Relaxed surfaces of InNi2Nd2 (I41/amd)

Miller indices refer to the conventional cell with roughly a = 3.9 Å, c = 29.0 Å. A slab's termination, or an adsorbate's site, needn't be the most stable one. Unless it was free, the lattice is the bulk crystal's, which may come from another functional.

A (001) slab (2 In, 4 Nd and 4 Ni atoms), relaxed in r2SCAN with the first 3 atoms held:
10
Lattice="3.8932 0 0 0 3.8932 0 0 0 28.0812" pbc="T T F"
In 0 0 13.056
Nd 1.947 1.947 15.025
Ni 0 0 15.988
Nd 0 1.947 7.825
Ni 1.947 0 8.747
Ni 0 0 10.1
Nd 1.947 1.947 11.089
Ni 0 1.947 17.354
Nd 1.947 0 18.359
In 0 1.947 20.204

A (112) slab (8 In, 16 Nd and 16 Ni atoms), relaxed in r2SCAN:
40
Lattice="5.5059 0 0 0 14.7889 0 0 0 24.7261" pbc="T T F"
Ni 4.098 4.659 8.025
Nd 1.341 5.374 8.034
Ni 0.032 12.053 8.025
Nd 2.788 12.768 8.034
In 0.018 0.005 8.31
In 4.111 7.399 8.31
Nd 2.764 1.943 8.71
Nd 1.365 9.337 8.71
Ni 5.463 2.824 8.812
Ni 4.172 10.219 8.812
Ni 1.38 3.996 10.43
Ni 2.749 11.391 10.43
Nd 4.137 4.928 10.666
Nd 5.498 12.323 10.666
In 1.37 6.865 10.995
In 2.759 14.26 10.995
Nd 0.011 1.447 11.381
Nd 4.118 8.841 11.381
Ni 2.769 2.358 11.525
Ni 1.36 9.753 11.525
Ni 4.113 3.499 13.201
Ni 0.016 10.893 13.201
Nd 1.365 4.41 13.345
Nd 2.764 11.805 13.345
In 4.123 6.386 13.731
In 0.006 13.781 13.731
Nd 2.745 0.929 14.06
Nd 1.384 8.323 14.06
Ni 5.502 1.861 14.296
Ni 4.133 9.255 14.296
Ni 1.419 3.033 15.915
Ni 2.71 10.427 15.915
Nd 4.118 3.914 16.016
Nd 0.012 11.309 16.016
In 1.358 5.852 16.416
In 2.771 13.247 16.416
Nd 0.036 0.483 16.692
Ni 2.784 1.198 16.701
Nd 4.094 7.878 16.692
Ni 1.345 8.593 16.701

A (110) slab (8 In, 16 Nd and 16 Ni atoms), relaxed in r2SCAN:
40
Lattice="5.5059 0 0 -2.7529 14.5304 0 0 0 25.1553" pbc="T T F"
In 0 0 7.786
Nd 2.736 1.987 7.894
Nd 0.017 12.544 7.894
Ni -0.026 2.713 8.007
Ni 2.779 11.818 8.007
Ni 1.336 4.357 9.114
Nd 4.136 5.253 9.142
In 1.376 7.265 9.119
Nd -1.383 9.277 9.142
Ni 1.417 10.173 9.114
Ni 2.755 2.938 10.494
Ni -0.002 11.593 10.494
In 2.753 0 10.55
Nd 0.012 1.984 10.57
Nd 2.741 12.546 10.57
Ni 4.149 4.355 11.847
In -1.376 7.265 11.823
Ni -1.396 10.175 11.847
Nd 1.383 5.278 11.866
Nd 1.37 9.252 11.866
In 0 0 13.333
Nd 2.746 1.987 13.29
Ni -0.02 2.91 13.308
Ni 2.773 11.621 13.308
Nd 0.006 12.543 13.29
Nd 4.117 5.281 14.585
In 1.376 7.265 14.605
Nd -1.364 9.249 14.585
Ni 1.374 4.328 14.661
Ni 1.379 10.203 14.661
In 2.753 0 16.036
Nd -0.006 2.012 16.013
Ni 2.794 2.908 16.041
Ni -0.041 11.622 16.041
Nd 2.759 12.518 16.013
Ni 4.155 4.553 17.148
Ni -1.402 9.978 17.148
Nd 1.393 5.279 17.261
Nd 1.36 9.252 17.261
In -1.376 7.265 17.369

A (107) slab (8 In, 16 Nd and 16 Ni atoms), relaxed in r2SCAN:
40
Lattice="3.8932 0 0 -1.9466 19.9201 0 0 0 26.4176" pbc="T T F"
Ni 1.947 7.218 7.884
Nd 0 5.262 8.556
Nd 1.947 19.597 8.645
In 1.947 2.41 8.797
Ni 1.947 16.679 8.962
Nd 0 9.031 9.09
Nd 0 14.628 9.253
In 1.947 11.789 9.489
Ni 0 17.8 9.581
Ni 1.947 7.112 10.152
Ni 1.947 4.712 10.546
Ni 1.947 14.056 11.18
In 1.947 0.021 11.321
Nd 0 2.738 11.449
Nd 1.947 17.131 11.646
In 1.947 9.326 11.822
Nd 0 12.054 12.144
Nd 0 6.543 12.206
Ni 0 15.047 12.227
Ni 1.947 4.481 12.964
Ni 1.947 2.097 13.454
Nd 0 0.034 14.212
Ni 1.947 11.451 14.191
Nd 1.947 14.443 14.274
In 0 17.172 14.595
Nd 0 9.366 14.771
Nd 0 3.84 14.969
In 1.947 6.557 15.097
Ni 0 12.441 15.238
Ni 1.947 1.866 15.871
Ni 0 19.385 16.266
Ni 1.947 8.698 16.837
In 0 14.709 16.929
Nd 1.947 11.87 17.164
Nd 1.947 17.466 17.328
Ni 0 9.818 17.456
In 1.947 4.168 17.62
Nd 0 6.901 17.773
Nd 0 1.315 17.861
Ni 0 19.279 18.533

A (001) slab (2 In, 4 Nd and 4 Ni atoms), relaxed in RPBE with the first 4 atoms held:
10
Lattice="3.9699 0 0 0 3.9699 0 0 0 28.2221" pbc="T T F"
Nd 1.985 1.985 11.12
In 0 0 13.114
Nd 1.985 1.985 15.108
Ni 0 0 16.071
Nd 0 1.985 7.84
Ni 1.985 0 8.741
Ni 0 0 10.13
Ni 0 1.985 17.472
Nd 1.985 0 18.465
In 0 1.985 20.381

A (001) slab with N added as an adsorbate (4 In, 1 N, 8 Nd and 8 Ni atoms), relaxed in RPBE with the first 12 atoms held:
21
Lattice="3.9699 3.9699 0 -3.9699 3.9699 0 0 0 28.2221" pbc="T T F"
In 0 1.985 6.591
In 0 5.955 6.591
Nd -1.985 3.97 8.507
Nd 1.985 3.97 8.507
Ni 0 1.985 9.5
Ni 0 5.955 9.5
Ni 0 0 10.901
Ni 0 3.97 10.901
Nd -1.985 1.985 11.864
Nd 1.985 1.985 11.864
In 0 0 13.858
In 0 3.97 13.858
Nd -1.981 2.005 15.874
Nd -1.981 5.934 15.874
Ni 0.057 3.971 16.754
Ni 3.905 3.969 16.781
Ni -1.895 3.967 18.064
Ni 1.901 3.966 18.206
Nd -0.026 1.845 19.3
Nd -0.026 6.087 19.3
N -2.63 3.965 19.744

A (001) slab with N added as an adsorbate (4 In, 1 N, 8 Nd and 8 Ni atoms), relaxed in RPBE with the first 12 atoms held:
21
Lattice="3.9699 3.9699 0 -3.9699 3.9699 0 0 0 28.2221" pbc="T T F"
In 0 1.985 6.591
In 0 5.955 6.591
Nd -1.985 3.97 8.507
Nd 1.985 3.97 8.507
Ni 0 1.985 9.5
Ni 0 5.955 9.5
Ni 0 0 10.901
Ni 0 3.97 10.901
Nd -1.985 1.985 11.864
Nd 1.985 1.985 11.864
In 0 0 13.858
In 0 3.97 13.858
Nd -1.985 1.985 15.928
Nd 1.985 1.985 15.896
Ni 0 0 16.741
Ni 0 3.97 16.741
Ni -1.985 3.901 18.168
Ni 1.985 4.039 18.168
N -1.985 1.985 18.516
Nd 0.155 1.985 19.211
Nd -0.155 5.955 19.211
